Relaxed surfaces of Ge3AsP2 (C2/m)

Miller indices refer to the conventional cell with roughly a = 15.6 Å, b = 3.7 Å, c = 9.3 Å, beta = 102.8°. A slab's termination, or an adsorbate's site, needn't be the most stable one. Unless it was free, the lattice is the bulk crystal's, which may come from another functional.

A (20-1) slab (4 As, 12 Ge and 8 P atoms), relaxed in r2SCAN+rVV10:
24
Lattice="3.6767 0 0 1.8384 10.8077 0 0 0 25.4319" pbc="T T F"
P 3.677 4.888 6.944
As 1.838 8.309 7.511
P 1.838 1.605 7.64
Ge 1.838 3.908 8.043
Ge 3.677 6.865 8.197
Ge 3.677 1.182 9.065
Ge 1.838 9.602 9.633
Ge 1.838 3.931 10.494
Ge 3.677 6.874 10.651
P 3.677 9.172 11.059
As 3.677 2.491 11.178
P 1.838 5.901 11.749
P 1.838 0.756 13.683
As 3.677 4.166 14.254
P 1.838 8.293 14.372
Ge 1.838 10.59 14.781
Ge 1.838 2.726 14.938
Ge 3.677 7.863 15.798
Ge 3.677 5.475 16.367
Ge 1.838 10.599 17.235
Ge 1.838 2.748 17.389
P 1.838 5.052 17.792
As 3.677 9.155 17.921
P 3.677 1.769 18.488
